Relaxed surfaces of ReWC2 (P63/mmc)

Miller indices refer to the conventional cell with roughly a = 2.9 Å, c = 11.3 Å. A slab's termination, or an adsorbate's site, needn't be the most stable one. Unless it was free, the lattice is the bulk crystal's, which may come from another functional.

A (10-10) slab (20 C, 10 Re and 10 W atoms), relaxed in r2SCAN:
40
Lattice="2.8904 0 0 0 11.2796 0 0 0 26.4214" pbc="T T F"
C 0 6.955 7.565
C 0 9.964 7.565
W 1.445 8.46 8.16
W 1.445 2.82 8.287
Re 1.445 5.703 8.309
Re 1.445 11.217 8.309
C 0 1.435 8.971
C 0 4.204 8.971
C 1.445 7.077 9.872
C 1.445 9.843 9.872
Re 0 0.009 10.701
W 0 2.82 10.691
Re 0 5.63 10.701
W 0 8.46 10.708
C 1.445 1.409 11.538
C 1.445 4.231 11.538
C 0 7.051 12.377
C 0 9.869 12.377
Re 1.445 0 13.211
W 1.445 2.82 13.219
Re 1.445 5.64 13.211
W 1.445 8.46 13.202
C 0 1.411 14.045
C 0 4.229 14.045
C 1.445 7.049 14.883
C 1.445 9.87 14.883
W 0 2.82 15.713
Re 0 5.649 15.72
W 0 8.46 15.731
Re 0 11.27 15.72
C 1.445 1.437 16.549
C 1.445 4.203 16.549
C 0 7.075 17.451
C 0 9.844 17.451
Re 1.445 0.063 18.112
Re 1.445 5.577 18.112
W 1.445 8.46 18.135
W 1.445 2.82 18.261
C 0 1.316 18.856
C 0 4.324 18.856

A (10-11) slab (40 C, 20 Re and 20 W atoms), relaxed in r2SCAN:
80
Lattice="2.8904 0 0 0 23.1081 0 0 0 26.9585" pbc="T T F"
Re 0 22.977 7.573
W 0 2.748 8.076
W 1.445 14.193 8.086
C 1.445 1.162 8.283
C 1.445 6.968 8.275
C 0 18.452 8.273
C 0 12.729 8.535
Re 0 5.579 8.72
Re 1.445 17.067 8.726
C 0 21.382 8.7
C 1.445 9.879 8.898
C 1.445 3.956 9.023
C 0 15.452 8.998
W 1.445 19.819 9.142
W 0 8.319 9.186
Re 0 11.046 9.754
Re 1.445 22.56 9.823
W 1.445 2.212 10.394
W 0 13.755 10.433
C 0 6.541 10.544
C 1.445 18.072 10.529
C 0 0.65 10.935
Re 1.445 4.964 11.023
C 1.445 12.226 10.969
Re 0 16.502 11.036
C 1.445 20.818 11.093
C 0 9.256 11.162
C 0 3.403 11.536
C 1.445 14.96 11.552
W 0 19.278 11.611
W 1.445 7.723 11.654
Re 1.445 10.467 12.296
Re 0 22.021 12.294
W 0 1.673 12.866
W 1.445 13.222 12.894
C 1.445 5.978 12.973
C 0 17.528 12.954
C 1.445 0.116 13.363
C 0 11.678 13.395
Re 0 4.421 13.479
Re 1.445 15.975 13.479
C 1.445 8.726 13.595
C 0 20.272 13.564
C 1.445 2.865 13.986
C 0 14.423 14.005
W 0 7.169 14.092
W 1.445 18.729 14.064
Re 0 9.929 14.665
Re 1.445 21.484 14.662
W 1.445 1.12 15.304
W 0 12.673 15.347
C 0 5.439 15.422
C 1.445 16.991 15.407
C 0 22.695 15.796
Re 1.445 3.878 15.936
C 1.445 11.133 15.866
Re 0 15.449 15.923
C 0 8.192 16.023
C 1.445 19.725 15.99
C 0 2.301 16.415
C 1.445 13.878 16.429
W 0 18.196 16.525
W 1.445 6.63 16.565
Re 1.445 9.391 17.136
Re 0 20.904 17.205
W 0 0.524 17.773
W 1.445 12.131 17.817
C 1.445 4.887 17.936
C 0 16.499 17.961
C 1.445 22.071 18.061
Re 0 3.263 18.238
Re 1.445 14.883 18.232
C 0 10.569 18.258
C 0 19.222 18.424
C 1.445 1.874 18.683
C 1.445 7.68 18.676
C 0 13.499 18.685
W 0 6.095 18.883
W 1.445 17.757 18.872
Re 0 8.973 19.385

A (20-21) slab (36 C, 18 Re and 18 W atoms), relaxed in r2SCAN with the first 27 atoms held:
72
Lattice="2.8904 0 0 1.4452 22.6977 0 0 0 26.0386" pbc="T T F"
C 1.445 17.76 11.102
C 1.445 3.558 11.205
Re 2.89 10.659 11.153
C 1.445 20.558 11.412
W 2.89 13.461 11.464
Re 2.89 16.264 11.775
C 1.445 11.97 12.138
W 2.89 19.067 12.086
C 2.89 6.273 12.346
C 1.445 14.768 12.449
Re 2.89 21.87 12.397
W 1.445 1.975 12.708
C 2.89 9.071 12.656
Re 1.445 4.777 13.019
W 1.445 7.58 13.33
C 2.89 0.483 13.382
Re 1.445 10.383 13.641
C 2.89 17.484 13.59
C 2.89 3.282 13.693
C 2.89 20.282 13.9
W 1.445 13.185 13.952
Re 1.445 15.988 14.263
C 2.89 11.694 14.626
W 1.445 18.791 14.574
C 1.445 5.997 14.834
C 2.89 14.492 14.937
Re 1.445 21.593 14.885
C 2.89 0.948 7.315
C 2.891 6.708 7.566
Re 2.89 22.338 7.629
W 1.445 2.39 7.847
C 2.89 9.693 7.887
Re 1.445 5.36 8.198
W 1.445 8.118 8.309
C 2.891 3.809 8.585
Re 1.445 10.853 8.757
C 2.891 17.9 8.819
C 2.891 20.843 8.969
W 1.445 13.716 9.063
Re 1.445 16.568 9.403
C 2.89 12.269 9.599
W 1.445 19.326 9.559
C 1.445 6.563 9.868
C 2.89 15.013 9.896
Re 1.445 22.085 10
W 2.89 2.27 10.226
C 1.445 9.323 10.168
Re 2.89 5.057 10.545
W 2.89 7.859 10.844
C 1.445 0.778 10.876
C 1.445 8.776 15.132
W 2.89 1.705 15.198
Re 2.89 4.518 15.499
W 2.89 7.314 15.826
C 1.445 0.241 15.869
C 1.445 17.223 16.142
C 1.445 2.999 16.174
Re 2.891 10.082 16.189
C 1.445 19.975 16.44
W 2.89 12.854 16.473
Re 2.89 15.638 16.638
C 1.445 11.345 16.938
W 2.89 18.527 16.978
C 1.445 14.309 17.23
Re 2.89 21.397 17.265
C 2.89 5.778 17.43
C 2.89 8.536 17.598
W 1.445 1.432 17.718
Re 1.445 4.206 17.85
C 1.445 22.564 18.143
W 1.445 7.127 18.199
C 2.89 2.868 18.47

A (11-20) slab (32 C, 16 Re and 16 W atoms), relaxed in r2SCAN:
64
Lattice="5.0063 0 0 0 11.2796 0 0 0 24.8563" pbc="T T F"
C 1.531 1.326 7.446
C 1.531 4.314 7.446
C 3.476 6.966 7.446
C 3.476 9.953 7.446
W 0.122 2.82 7.476
W 4.884 8.46 7.476
Re 0 0 7.651
Re 0 5.64 7.651
Re 2.503 0 8.725
W 2.478 2.82 8.748
Re 2.503 5.64 8.725
W 2.529 8.46 8.748
C 4.125 1.433 8.797
C 4.125 4.207 8.797
C 0.882 7.072 8.797
C 0.882 9.847 8.797
Re 0 0 10.311
C 1.661 1.429 10.251
W 5 2.82 10.264
C 1.661 4.211 10.251
Re 0 5.64 10.311
C 3.346 7.069 10.251
W 0.006 8.46 10.264
C 3.346 9.851 10.251
Re 2.503 0 11.631
Re 2.503 5.64 11.631
C 4.177 1.408 11.722
W 2.504 2.82 11.682
C 4.177 4.232 11.722
C 0.83 7.048 11.722
W 2.503 8.46 11.682
C 0.83 9.872 11.722
C 1.674 1.408 13.134
C 1.674 4.232 13.134
C 3.333 7.048 13.134
C 3.333 9.872 13.134
Re 0 0 13.226
W 0.001 2.82 13.175
Re 0 5.64 13.226
W 5.006 8.46 13.175
Re 2.503 0 14.545
Re 2.503 5.64 14.545
C 4.164 1.429 14.606
W 2.497 2.82 14.592
C 4.164 4.211 14.606
C 0.843 7.069 14.606
W 2.509 8.46 14.592
C 0.843 9.851 14.606
Re 0 0 16.132
C 1.622 1.433 16.059
W 4.981 2.82 16.108
C 1.622 4.207 16.059
Re 0 5.64 16.132
C 3.385 7.072 16.059
W 0.025 8.46 16.108
C 3.385 9.847 16.059
Re 2.503 0 17.205
Re 2.503 5.64 17.205
C 4.034 1.326 17.411
W 2.625 2.82 17.38
C 4.034 4.314 17.411
C 0.973 6.966 17.411
W 2.381 8.46 17.38
C 0.973 9.953 17.411

A (21-30) slab (44 C, 22 Re and 22 W atoms), relaxed in r2SCAN:
88
Lattice="7.6472 0 0 0 11.2796 0 0 0 24.8317" pbc="T T F"
C 0.621 6.966 7.516
C 0.621 9.953 7.516
W 1.998 8.46 7.736
W 2.294 2.82 7.779
Re 2.091 0.013 7.94
Re 2.091 5.627 7.94
C 3.671 1.324 8.056
C 3.671 4.316 8.056
C 5.554 6.966 8.501
C 5.554 9.953 8.501
W 7.072 8.46 8.596
W 7.113 2.82 8.697
Re 7.131 5.708 8.767
Re 7.131 11.211 8.767
C 1.022 1.465 8.855
C 1.022 4.175 8.855
C 2.77 7.082 9.217
C 2.77 9.837 9.217
Re 4.358 0.003 9.498
W 4.358 2.82 9.511
Re 4.358 5.636 9.498
W 4.406 8.46 9.537
C 5.988 1.42 9.86
C 5.988 4.22 9.86
C 0.009 7.076 10.23
C 0.009 9.844 10.23
W 1.627 2.82 10.505
Re 1.674 5.643 10.53
W 1.651 8.46 10.505
Re 1.674 11.277 10.53
C 3.261 1.429 10.851
C 3.261 4.211 10.851
C 4.925 7.071 11.162
C 4.925 9.849 11.162
Re 6.573 0 11.464
W 6.564 2.82 11.455
Re 6.573 5.64 11.464
W 6.556 8.46 11.485
C 0.563 1.404 11.769
C 0.563 4.236 11.769
C 2.172 7.042 12.101
C 2.172 9.878 12.101
Re 3.824 0 12.416
W 3.825 2.82 12.419
Re 3.824 5.64 12.416
W 3.822 8.46 12.412
C 5.476 1.402 12.731
C 5.476 4.238 12.731
C 7.085 7.044 13.062
C 7.085 9.875 13.062
W 1.091 2.82 13.347
Re 1.075 0 13.368
Re 1.075 5.64 13.368
W 1.083 8.46 13.377
C 2.722 1.431 13.669
C 2.722 4.209 13.669
C 4.386 7.069 13.981
C 4.386 9.851 13.981
Re 5.973 0.003 14.302
W 5.997 2.82 14.327
Re 5.973 5.637 14.302
W 6.02 8.46 14.327
C 7.638 1.436 14.601
C 7.638 4.204 14.601
C 1.659 7.06 14.972
C 1.659 9.86 14.972
W 3.241 2.82 15.294
Re 3.289 5.643 15.333
W 3.289 8.46 15.32
Re 3.289 11.276 15.333
C 4.877 1.442 15.615
C 4.877 4.198 15.615
C 6.625 7.104 15.977
C 6.625 9.815 15.977
Re 0.516 0.068 16.065
Re 0.516 5.571 16.065
W 0.534 8.46 16.135
W 0.575 2.82 16.235
C 2.093 1.327 16.331
C 2.093 4.313 16.331
C 3.977 6.964 16.776
C 3.977 9.956 16.776
Re 5.556 5.653 16.892
Re 5.556 11.267 16.892
W 5.65 2.82 17.096
W 5.354 8.46 17.052
C 7.026 1.327 17.316
C 7.026 4.313 17.316
